Relaxed surfaces of GaCl3 (R-3c)

Miller indices refer to the conventional cell with roughly a = 6.0 Å, c = 16.4 Å. A slab's termination, or an adsorbate's site, needn't be the most stable one. Unless it was free, the lattice is the bulk crystal's, which may come from another functional.

A (11-20) slab (24 Cl and 8 Ga atoms), relaxed in r2SCAN with the first 16 atoms held:
32
Lattice="6.4391 0 0 0.8115 8.7773 0 0 0 26.8986" pbc="T T F"
Cl 1.586 5.059 10.899
Cl 6.071 8.107 10.899
Cl 3.422 2.194 11.025
Ga 3.22 0 11.944
Ga 3.625 4.389 11.944
Cl 3.828 6.583 12.864
Cl 1.18 0.67 12.99
Cl 5.665 3.719 12.99
Cl 4.4 0.67 13.909
Cl 2.445 3.719 13.909
Cl 0.609 6.583 14.035
Ga 0 0 14.954
Ga 0.406 4.389 14.954
Cl 0.203 2.194 15.873
Cl 4.805 5.059 16
Cl 2.851 8.107 16
Cl 1.074 4.395 7.295
Cl 6.598 8.772 7.299
Ga 0.079 0.141 9.266
Ga 6.773 4.254 9.258
Cl 4.748 5.041 9.599
Cl 2.913 8.122 9.609
Cl 0.206 2.198 10.152
Cl 1.591 5.014 16.685
Cl 6.027 8.11 17.035
Cl 3.542 2.352 17.537
Ga 4.759 4.18 18.169
Ga 4.085 0.448 18.715
Cl 6.561 3.534 19.081
Cl 2.944 8.656 19.315
Cl 3.579 5.449 19.364
Cl 5.419 0.616 20.348

A (10-14) slab (24 Cl and 8 Ga atoms), relaxed in r2SCAN with the first 12 atoms held:
32
Lattice="6.0197 0 0 0 8.8147 0 0 0 25.7846" pbc="T T F"
Ga 0 0.593 11.289
Cl 0.919 2.797 11.289
Ga 0 5 11.289
Cl 5.101 7.204 11.289
Cl 4.055 4.224 12.403
Cl 1.965 8.632 12.403
Cl 4.974 1.072 13.382
Cl 1.045 5.48 13.382
Ga 3.01 0.296 14.495
Cl 2.091 2.5 14.495
Ga 3.01 4.704 14.495
Cl 3.929 6.907 14.495
Cl 3.747 1.328 6.324
Cl 2.273 5.736 6.324
Ga 3.191 0.584 8.234
Ga 2.829 4.992 8.234
Cl 1.849 3.046 8.251
Cl 4.17 7.453 8.251
Cl 1.089 0.101 9.071
Cl 4.931 4.508 9.071
Cl 4.14 1.452 10.175
Cl 1.88 5.859 10.175
Cl 4.89 3.845 15.609
Cl 1.13 8.252 15.609
Cl 4.099 0.788 16.714
Cl 1.921 5.196 16.714
Cl 1.16 2.251 17.533
Cl 4.859 6.658 17.533
Ga 0.181 0.305 17.551
Ga 5.839 4.712 17.551
Cl 5.283 3.968 19.46
Cl 0.737 8.376 19.46

A (01-15) slab (48 Cl and 16 Ga atoms), relaxed in r2SCAN with the first 24 atoms held:
64
Lattice="6.0197 0 0 0 20.4819 0 0 0 24.9777" pbc="T T F"
Cl 0.919 2.033 10.688
Cl 3.929 12.274 10.688
Cl 4.974 6.478 11.109
Cl 1.965 16.719 11.109
Ga 0 8.608 11.378
Ga 3.01 18.849 11.378
Cl 4.055 0.497 11.646
Cl 1.045 10.737 11.646
Cl 2.091 4.942 12.068
Cl 5.101 15.183 12.068
Cl 4.055 9.387 12.489
Cl 1.045 19.628 12.489
Ga 0 1.276 12.757
Ga 3.01 11.517 12.757
Cl 4.974 3.405 13.026
Cl 1.965 13.646 13.026
Cl 0.919 7.851 13.447
Cl 3.929 18.092 13.447
Cl 1.965 2.055 13.869
Cl 4.974 12.296 13.869
Ga 3.01 4.185 14.137
Ga 0 14.426 14.137
Cl 4.055 6.314 14.406
Cl 1.045 16.555 14.406
Cl 2.596 0.415 5.675
Cl 5.37 11.129 6.134
Cl 0.837 7.782 6.497
Cl 0.573 3.248 7.343
Ga 0.344 9.68 7.308
Ga 3.321 0.241 7.634
Cl 3.55 13.932 7.566
Cl 5.539 20.399 7.711
Cl 2.376 10.578 7.903
Cl 0.184 16.058 8.163
Cl 3.105 5.287 8.45
Ga 5.784 1.971 8.808
Cl 3.546 2.221 8.757
Ga 2.571 12.649 8.928
Cl 2.178 19.415 8.933
Cl 5.147 9.366 9.222
Cl 0.621 13.194 9.539
Cl 1.901 7.992 10.015
Cl 4.86 18.17 10.091
Ga 5.999 16.204 10.288
Ga 2.95 6.121 10.394
Cl 5.283 0.57 14.68
Cl 2.1 10.716 14.776
Cl 4.024 15.251 15.341
Cl 0.753 13.675 16.04
Cl 4.896 9.1 16.094
Cl 3.184 3.715 16.209
Ga 2.45 16.607 16.271
Cl 0.819 6.075 16.396
Cl 2.552 18.802 16.381
Ga 4.863 6.828 16.552
Ga 3.167 10.454 16.843
Cl 4.029 12.234 17.527
Cl 4.516 0.762 18.009
Cl 1.757 9.402 17.998
Cl 5.301 17.69 18.14
Cl 2.129 15.773 18.173
Cl 3.76 6.491 18.299
Ga 3.889 19.262 18.484
Cl 2.482 19.054 20.049

A (11-23) slab (48 Cl and 16 Ga atoms), relaxed in r2SCAN with the first 30 atoms held:
64
Lattice="6.4391 0 0 -0.8115 20.0792 0 0 0 24.4657" pbc="T T F"
Cl 3.422 2.575 10.661
Cl 4.4 6.061 10.661
Cl -0.203 12.614 10.661
Cl 0.774 16.101 10.661
Cl 5.259 9.354 10.771
Cl 1.634 19.394 10.771
Ga 3.22 8.121 10.917
Ga -0.406 18.161 10.917
Cl 1.18 6.888 11.063
Cl 3.994 16.928 11.063
Cl 5.665 0.141 11.173
Cl 0.203 3.628 11.173
Cl 2.039 10.181 11.173
Cl 3.017 13.668 11.173
Ga 3.625 0.789 12.233
Ga 0 10.828 12.233
Cl 1.586 1.436 13.292
Cl 3.422 7.989 13.292
Cl 4.4 11.475 13.292
Cl -0.203 18.028 13.292
Cl 2.445 4.729 13.403
Cl 5.259 14.768 13.403
Ga 0.406 3.496 13.549
Ga 3.22 13.535 13.549
Cl 4.805 2.263 13.694
Cl 1.18 12.302 13.694
Cl 5.665 5.555 13.805
Cl 0.203 9.042 13.805
Cl 2.039 15.595 13.805
Cl 3.017 19.082 13.805
Cl 0.333 14.05 7.5
Cl 2.368 4.364 7.587
Cl 0.04 7.315 7.583
Cl 4.109 1.021 7.687
Cl 0.952 10.529 7.86
Cl 2.205 17.93 7.86
Cl 4.044 11.609 7.984
Cl 5.747 4.117 8.113
Cl 1.094 1.433 8.21
Ga -0.362 12.161 8.218
Cl 3.615 14.852 8.229
Ga 3.882 3.26 8.532
Cl 5.518 18.295 8.572
Cl 3.293 8.238 8.716
Ga 5.867 0.341 8.799
Ga 2.617 16.361 9.286
Ga 5.967 7.246 9.596
Ga 4.097 4.371 14.869
Ga 0.197 15.335 15.18
Cl 0.332 3.379 15.75
Ga 4.197 11.276 15.666
Ga -0.257 8.357 15.933
Cl 3.735 13.401 15.894
Cl 5.638 16.844 16.237
Ga 3.176 19.535 16.247
Cl 2.531 10.184 16.256
Cl 4.318 7.5 16.353
Cl 6.02 0.007 16.481
Cl 2.673 1.088 16.606
Cl 0.609 13.766 16.605
Cl 5.955 10.596 16.778
Cl 3.586 4.302 16.883
Cl 1.257 7.253 16.879
Cl 2.481 17.646 16.965
